Relaxed structures from a DFT study of N2H4 adsorbed on amorphous HfO2 with 6.7 OH per nm²

They can include metastable forms and reference structures, such as a clean host or a free molecule. Learned potentials proposed many of the starting structures, and made any amorphous part.

A slab (H18Hf28N2O63), relaxed in r2SCAN+rVV10 with the first 49 atoms held:
111
Lattice="11.0452 0 0 -0.3012 10.8186 0 0 0 30" pbc="T T F"
H 3.936 6.808 5
O 4.146 7.473 5.655
H 0.503 1.544 6.021
H 2.618 3.776 6.006
O 1.034 0.885 6.479
O 1.971 3.436 6.627
H 6.892 8.544 6.691
O 1.544 9.102 6.869
O 9.528 8.735 7.066
Hf 3.057 7.979 7.209
H 4.377 10.627 7.22
O 2.018 6.307 7.3
O 4.565 9.685 7.311
O 6.901 8.257 7.61
Hf -0.088 9.996 7.559
O 10.165 4.413 7.75
Hf 2.333 1.742 7.914
O 4.261 1.958 7.916
Hf 1.026 4.792 7.981
H 6.879 6.044 7.958
O 9.872 0.572 8.287
O 6.962 5.309 8.578
O 7.571 2.533 8.751
Hf 8.725 8.243 8.782
O 1.72 0.124 8.932
Hf 5.617 9.168 9.042
O 1.548 3.061 9.13
Hf 8.717 4.309 9.109
O 3.958 7.954 9.117
Hf 5.618 2.347 9.356
O 9.403 6.454 9.389
O 10.53 9.066 9.431
O 5.564 0.263 9.567
Hf 8.797 1.012 9.78
O 7.66 9.826 9.836
O 0.983 5.385 9.872
O 5.046 4.194 9.951
O 6.887 7.56 9.973
O 9.74 2.813 10.215
Hf 6.206 5.764 10.69
O 1.466 8.172 10.661
Hf 0.733 10.249 10.7
Hf -0.152 6.857 10.828
Hf 0.517 3.438 10.92
O 7.726 4.499 10.956
O 4.279 2.079 11.061
O 6.846 1.814 11.203
Hf 3.387 7.977 11.179
O 5.192 9.052 11.168
O 9.972 0.167 11.248
O 0.996 1.488 11.347
O 4.182 6.118 11.342
O 2.784 10.171 11.543
Hf 5.179 0.298 11.638
O 10.288 5.042 11.598
Hf 4.04 3.972 11.809
O 9.408 8.1 11.801
Hf 7.38 8.719 11.761
O 2.078 3.952 12.149
O 6.754 6.898 12.478
O 6.692 10.472 12.525
Hf 7.493 3.132 12.575
O 5.81 4.292 12.598
O 0.444 9.907 12.727
O 0.394 6.868 12.925
Hf 10.78 1.062 12.975
O 8.86 1.733 13.243
O -0.071 3.156 13.211
O 3.008 8.116 13.25
O 4.417 0.122 13.508
Hf 10.24 5.153 13.583
Hf 2.242 10.08 13.749
Hf 10.152 8.602 13.753
O 8.308 4.659 13.86
H 5.833 4.873 13.907
O 7.951 8.776 13.864
O 3.881 2.842 14.022
O 3.225 5.246 14.049
O 1.538 1.236 14.086
O 6.542 1.9 14.059
Hf 1.869 3.32 14.116
Hf 7.919 0.178 14.221
Hf 7.433 6.72 14.387
Hf 1.921 6.812 14.38
O 9.645 10.527 14.399
O 9.471 6.834 14.627
O 0.757 5.02 14.834
O 5.916 5.31 14.839
O 0.985 8.628 14.867
Hf 4.876 1.382 15.006
H 8.08 3.299 15.505
O 6.087 10.685 15.646
O 3.075 10.746 15.69
Hf 4.217 4.758 15.806
H 5.918 9.753 15.871
O 6.647 7.638 15.975
H 9.651 1.529 16.131
N 8.634 1.502 16.19
O 2.478 3.506 16.191
O 2.925 6.489 16.198
H 2.751 0.029 16.412
N 8.072 2.814 16.405
O 5.161 2.913 16.474
H 6.128 2.964 16.643
H 1.804 4.03 16.641
H 6.08 7.126 16.574
H 8.386 0.936 16.995
H 8.671 3.342 17.034
H 3.116 6.965 17.009
O 4.926 5.645 17.483
H 5.542 5.156 18.033

A slab (H18Hf28N2O63), relaxed in r2SCAN+rVV10 with the first 49 atoms held:
111
Lattice="11.0452 0 0 -0.3012 10.8186 0 0 0 30" pbc="T T F"
H 3.936 6.808 5
O 4.146 7.473 5.655
H 0.503 1.544 6.021
H 2.618 3.776 6.006
O 1.034 0.885 6.479
O 1.971 3.436 6.627
H 6.892 8.544 6.691
O 1.544 9.102 6.869
O 9.528 8.735 7.066
Hf 3.057 7.979 7.209
H 4.377 10.627 7.22
O 2.018 6.307 7.3
O 4.565 9.685 7.311
O 6.901 8.257 7.61
Hf -0.088 9.996 7.559
O 10.165 4.413 7.75
Hf 2.333 1.742 7.914
O 4.261 1.958 7.916
Hf 1.026 4.792 7.981
H 6.879 6.044 7.958
O 9.872 0.572 8.287
O 6.962 5.309 8.578
O 7.571 2.533 8.751
Hf 8.725 8.243 8.782
O 1.72 0.124 8.932
Hf 5.617 9.168 9.042
O 1.548 3.061 9.13
Hf 8.717 4.309 9.109
O 3.958 7.954 9.117
Hf 5.618 2.347 9.356
O 9.403 6.454 9.389
O 10.53 9.066 9.431
O 5.564 0.263 9.567
Hf 8.797 1.012 9.78
O 7.66 9.826 9.836
O 0.983 5.385 9.872
O 5.046 4.194 9.951
O 6.887 7.56 9.973
O 9.74 2.813 10.215
Hf 6.206 5.764 10.69
O 1.466 8.172 10.661
Hf 0.733 10.249 10.7
Hf -0.152 6.857 10.828
Hf 0.517 3.438 10.92
O 7.726 4.499 10.956
O 4.279 2.079 11.061
O 6.846 1.814 11.203
Hf 3.387 7.977 11.179
O 5.192 9.052 11.168
O 9.975 0.156 11.244
O 0.993 1.476 11.338
O 4.177 6.114 11.331
Hf 5.179 0.3 11.638
O 10.287 5.045 11.589
O 2.796 10.165 11.55
Hf 4.031 3.997 11.772
O 9.401 8.093 11.793
Hf 7.374 8.719 11.763
O 2.092 3.881 12.16
O 6.739 6.893 12.477
O 6.679 10.466 12.539
Hf 7.483 3.122 12.598
O 5.781 4.257 12.607
O 0.45 9.896 12.724
O 0.388 6.865 12.92
Hf 10.785 1.063 12.971
O 8.853 1.703 13.196
O -0.07 3.155 13.169
O 3.015 8.105 13.247
O 4.403 0.173 13.515
Hf 10.222 5.136 13.575
Hf 10.153 8.579 13.74
Hf 2.243 10.073 13.743
O 8.286 4.667 13.833
H 5.813 4.85 13.928
O 7.954 8.766 13.858
O 3.202 5.216 14.014
O 1.562 1.22 14.076
O 6.554 1.901 14.109
Hf 1.844 3.307 14.149
Hf 7.952 0.16 14.221
O 3.894 2.873 14.265
Hf 7.418 6.692 14.38
Hf 1.92 6.8 14.373
O 9.664 10.504 14.389
O 9.456 6.821 14.618
O 0.742 5.033 14.813
O 5.892 5.285 14.856
O 0.988 8.614 14.865
Hf 4.913 1.323 15.062
O 3.105 10.663 15.699
O 6.151 10.656 15.682
H 8.214 2.5 15.786
Hf 4.173 4.667 15.776
H 6.022 9.715 15.907
H 10.563 1.002 15.986
N 8.683 1.634 16.042
O 6.617 7.639 15.955
N 10.095 1.896 16.113
O 2.339 3.571 16.246
O 2.939 6.436 16.178
H 6.026 7.13 16.528
H 2.511 10.673 16.453
O 5.029 2.782 16.62
H 1.667 4.178 16.581
H 8.298 1.321 16.931
H 10.341 2.273 17.023
H 3.151 6.89 16.997
O 4.883 5.495 17.497
H 4.979 2.739 17.576
H 5.659 5.132 17.929

A slab (H18Hf28N2O63), relaxed in r2SCAN+rVV10 with the first 49 atoms held:
111
Lattice="11.0452 0 0 -0.3012 10.8186 0 0 0 30" pbc="T T F"
H 3.936 6.808 5
O 4.146 7.473 5.655
H 0.503 1.544 6.021
H 2.618 3.776 6.006
O 1.034 0.885 6.479
O 1.971 3.436 6.627
H 6.892 8.544 6.691
O 1.544 9.102 6.869
O 9.528 8.735 7.066
Hf 3.057 7.979 7.209
H 4.377 10.627 7.22
O 2.018 6.307 7.3
O 4.565 9.685 7.311
O 6.901 8.257 7.61
Hf -0.088 9.996 7.559
O 10.165 4.413 7.75
Hf 2.333 1.742 7.914
O 4.261 1.958 7.916
Hf 1.026 4.792 7.981
H 6.879 6.044 7.958
O 9.872 0.572 8.287
O 6.962 5.309 8.578
O 7.571 2.533 8.751
Hf 8.725 8.243 8.782
O 1.72 0.124 8.932
Hf 5.617 9.168 9.042
O 1.548 3.061 9.13
Hf 8.717 4.309 9.109
O 3.958 7.954 9.117
Hf 5.618 2.347 9.356
O 9.403 6.454 9.389
O 10.53 9.066 9.431
O 5.564 0.263 9.567
Hf 8.797 1.012 9.78
O 7.66 9.826 9.836
O 0.983 5.385 9.872
O 5.046 4.194 9.951
O 6.887 7.56 9.973
O 9.74 2.813 10.215
Hf 6.206 5.764 10.69
O 1.466 8.172 10.661
Hf 0.733 10.249 10.7
Hf -0.152 6.857 10.828
Hf 0.517 3.438 10.92
O 7.726 4.499 10.956
O 4.279 2.079 11.061
O 6.846 1.814 11.203
Hf 3.387 7.977 11.179
O 5.192 9.052 11.168
O 9.973 0.168 11.261
O 0.986 1.487 11.348
O 4.166 6.113 11.322
Hf 5.158 0.298 11.632
O 10.33 5.033 11.639
O 2.804 10.186 11.554
Hf 4.015 4.006 11.744
O 9.414 8.102 11.783
Hf 7.378 8.68 11.758
O 2.085 3.86 12.17
O 6.745 6.878 12.482
O 6.689 10.456 12.492
Hf 7.483 3.138 12.596
O 5.753 4.234 12.597
O 0.469 9.917 12.731
O 0.402 6.881 12.92
Hf 10.804 1.071 12.999
O 8.869 1.732 13.238
O 3.051 8.123 13.235
O -0.059 3.151 13.303
O 4.45 0.178 13.539
O 8.247 4.741 13.676
Hf 10.217 5.133 13.65
Hf 10.167 8.608 13.729
H 5.737 4.934 13.845
O 7.961 8.773 13.839
Hf 2.266 10.106 13.761
O 3.211 5.187 14.013
Hf 7.927 0.137 14.13
O 1.597 1.224 14.081
O 6.599 1.889 14.131
Hf 1.882 3.341 14.174
O 3.912 2.856 14.349
Hf 1.946 6.82 14.342
Hf 7.438 6.703 14.441
O 9.644 10.534 14.399
O 9.493 6.88 14.614
O 0.809 5.089 14.834
O 5.823 5.356 14.781
O 1.026 8.631 14.86
Hf 4.963 1.324 15.108
O 3.142 10.676 15.727
O 6.269 10.685 15.705
Hf 4.204 4.673 15.785
H 7.512 4.371 15.881
O 6.552 7.762 15.921
H 6.177 9.738 15.947
N 9.446 4.741 16.172
O 2.984 6.48 16.177
O 2.359 3.626 16.283
N 8.068 5.135 16.253
H 10.011 5.538 16.443
H 2.514 10.763 16.449
H 6.043 7.213 16.533
O 5.106 2.826 16.602
H 1.699 4.257 16.593
H 9.649 3.967 16.8
H 3.23 7.14 16.826
H 7.755 5.316 17.205
H 5.466 2.994 17.475
O 5.119 5.359 17.491
H 4.722 5.878 18.191

A slab (H18Hf28N2O63), relaxed in r2SCAN+rVV10 with the first 49 atoms held:
111
Lattice="11.0452 0 0 -0.3012 10.8186 0 0 0 30" pbc="T T F"
H 3.936 6.808 5
O 4.146 7.473 5.655
H 0.503 1.544 6.021
H 2.618 3.776 6.006
O 1.034 0.885 6.479
O 1.971 3.436 6.627
H 6.892 8.544 6.691
O 1.544 9.102 6.869
O 9.528 8.735 7.066
Hf 3.057 7.979 7.209
H 4.377 10.627 7.22
O 2.018 6.307 7.3
O 4.565 9.685 7.311
O 6.901 8.257 7.61
Hf -0.088 9.996 7.559
O 10.165 4.413 7.75
Hf 2.333 1.742 7.914
O 4.261 1.958 7.916
Hf 1.026 4.792 7.981
H 6.879 6.044 7.958
O 9.872 0.572 8.287
O 6.962 5.309 8.578
O 7.571 2.533 8.751
Hf 8.725 8.243 8.782
O 1.72 0.124 8.932
Hf 5.617 9.168 9.042
O 1.548 3.061 9.13
Hf 8.717 4.309 9.109
O 3.958 7.954 9.117
Hf 5.618 2.347 9.356
O 9.403 6.454 9.389
O 10.53 9.066 9.431
O 5.564 0.263 9.567
Hf 8.797 1.012 9.78
O 7.66 9.826 9.836
O 0.983 5.385 9.872
O 5.046 4.194 9.951
O 6.887 7.56 9.973
O 9.74 2.813 10.215
Hf 6.206 5.764 10.69
O 1.466 8.172 10.661
Hf 0.733 10.249 10.7
Hf -0.152 6.857 10.828
Hf 0.517 3.438 10.92
O 7.726 4.499 10.956
O 4.279 2.079 11.061
O 6.846 1.814 11.203
Hf 3.387 7.977 11.179
O 5.192 9.052 11.168
O 9.976 0.162 11.244
O 0.996 1.488 11.345
O 4.178 6.116 11.338
O 2.786 10.17 11.545
Hf 5.182 0.3 11.638
O 10.291 5.04 11.596
Hf 4.035 3.982 11.794
O 9.406 8.098 11.799
Hf 7.38 8.716 11.76
O 2.079 3.93 12.155
O 6.752 6.894 12.478
O 6.692 10.468 12.525
Hf 7.487 3.13 12.589
O 5.798 4.281 12.598
O 0.445 9.903 12.726
O 0.392 6.87 12.924
Hf 10.784 1.059 12.973
O 8.859 1.721 13.223
O -0.076 3.153 13.222
O 3.01 8.111 13.248
O 4.42 0.122 13.512
Hf 10.233 5.154 13.582
Hf 2.242 10.077 13.748
Hf 10.153 8.598 13.752
O 8.305 4.659 13.851
H 5.819 4.872 13.908
O 7.952 8.774 13.862
O 3.216 5.233 14.04
O 1.548 1.232 14.081
O 6.536 1.888 14.06
O 3.883 2.851 14.104
Hf 1.861 3.323 14.13
Hf 7.927 0.166 14.216
Hf 7.428 6.707 14.386
Hf 1.922 6.808 14.38
O 9.649 10.526 14.398
O 9.466 6.834 14.625
O 0.75 5.029 14.831
O 5.902 5.309 14.837
O 0.987 8.624 14.866
Hf 4.882 1.367 15.016
H 8.651 2.583 15.546
O 3.083 10.724 15.693
O 6.127 10.664 15.677
Hf 4.209 4.726 15.801
H 5.97 9.721 15.871
N 8.613 1.692 16.037
O 6.634 7.644 15.964
O 2.431 3.532 16.209
O 2.931 6.471 16.191
H 9.562 1.419 16.284
H 2.76 0.002 16.417
O 5.109 2.87 16.521
H 1.762 4.086 16.627
H 6.064 7.127 16.556
H 6.021 2.843 16.867
H 3.129 6.944 17.003
N 7.778 1.86 17.198
H 7.36 0.95 17.374
O 4.924 5.618 17.475
H 8.339 2.126 18
H 5.565 5.156 18.02

A slab (H18Hf28N2O63), relaxed in r2SCAN+rVV10 with the first 49 atoms held:
111
Lattice="11.0452 0 0 -0.3012 10.8186 0 0 0 30" pbc="T T F"
H 3.936 6.808 5
O 4.146 7.473 5.655
H 0.503 1.544 6.021
H 2.618 3.776 6.006
O 1.034 0.885 6.479
O 1.971 3.436 6.627
H 6.892 8.544 6.691
O 1.544 9.102 6.869
O 9.528 8.735 7.066
Hf 3.057 7.979 7.209
H 4.377 10.627 7.22
O 2.018 6.307 7.3
O 4.565 9.685 7.311
O 6.901 8.257 7.61
Hf -0.088 9.996 7.559
O 10.165 4.413 7.75
Hf 2.333 1.742 7.914
O 4.261 1.958 7.916
Hf 1.026 4.792 7.981
H 6.879 6.044 7.958
O 9.872 0.572 8.287
O 6.962 5.309 8.578
O 7.571 2.533 8.751
Hf 8.725 8.243 8.782
O 1.72 0.124 8.932
Hf 5.617 9.168 9.042
O 1.548 3.061 9.13
Hf 8.717 4.309 9.109
O 3.958 7.954 9.117
Hf 5.618 2.347 9.356
O 9.403 6.454 9.389
O 10.53 9.066 9.431
O 5.564 0.263 9.567
Hf 8.797 1.012 9.78
O 7.66 9.826 9.836
O 0.983 5.385 9.872
O 5.046 4.194 9.951
O 6.887 7.56 9.973
O 9.74 2.813 10.215
Hf 6.206 5.764 10.69
O 1.466 8.172 10.661
Hf 0.733 10.249 10.7
Hf -0.152 6.857 10.828
Hf 0.517 3.438 10.92
O 7.726 4.499 10.956
O 4.279 2.079 11.061
O 6.846 1.814 11.203
Hf 3.387 7.977 11.179
O 5.192 9.052 11.168
O 9.961 0.173 11.262
O 0.992 1.486 11.345
O 4.182 6.121 11.344
O 2.792 10.187 11.55
Hf 5.149 0.296 11.636
O 10.287 5.044 11.596
Hf 7.388 8.699 11.742
Hf 4.04 3.969 11.814
O 9.414 8.101 11.797
O 2.077 3.964 12.144
O 6.76 6.89 12.471
O 6.7 10.466 12.478
Hf 7.494 3.139 12.579
O 5.813 4.296 12.598
O 0.452 9.914 12.731
O 0.392 6.874 12.924
Hf 10.786 1.067 12.99
O -0.064 3.161 13.203
O 3.007 8.121 13.246
O 8.863 1.743 13.281
O 4.462 0.101 13.535
Hf 10.24 5.159 13.58
O 8.303 4.683 13.85
Hf 10.161 8.613 13.756
O 7.943 8.775 13.841
Hf 2.257 10.097 13.765
H 5.804 4.914 13.896
O 3.88 2.828 13.973
Hf 7.898 0.144 14.137
O 1.552 1.236 14.077
O 6.558 1.9 14.053
Hf 1.871 3.33 14.113
O 3.218 5.245 14.057
Hf 7.435 6.727 14.389
Hf 1.921 6.819 14.377
O 9.619 10.531 14.395
O 9.477 6.847 14.63
O 0.753 5.027 14.83
O 5.883 5.362 14.822
O 0.992 8.642 14.864
Hf 4.889 1.43 15.017
H 7.991 3.601 15.649
O 3.099 10.788 15.702
O 6.225 10.806 15.703
Hf 4.211 4.791 15.828
O 6.68 7.667 15.983
H 6.099 9.904 16.044
O 2.494 3.505 16.177
O 2.918 6.52 16.198
H 2.779 0.089 16.426
O 5.17 2.973 16.433
H 6.15 3.168 16.63
N 7.781 3.591 16.65
H 6.074 7.209 16.586
H 1.802 3.97 16.662
H 8.895 5.292 16.805
H 3.063 6.998 17.017
H 8.356 2.89 17.103
H 7.291 5.467 17.125
N 8.092 4.856 17.252
O 4.949 5.668 17.495
H 5.413 5.153 18.16
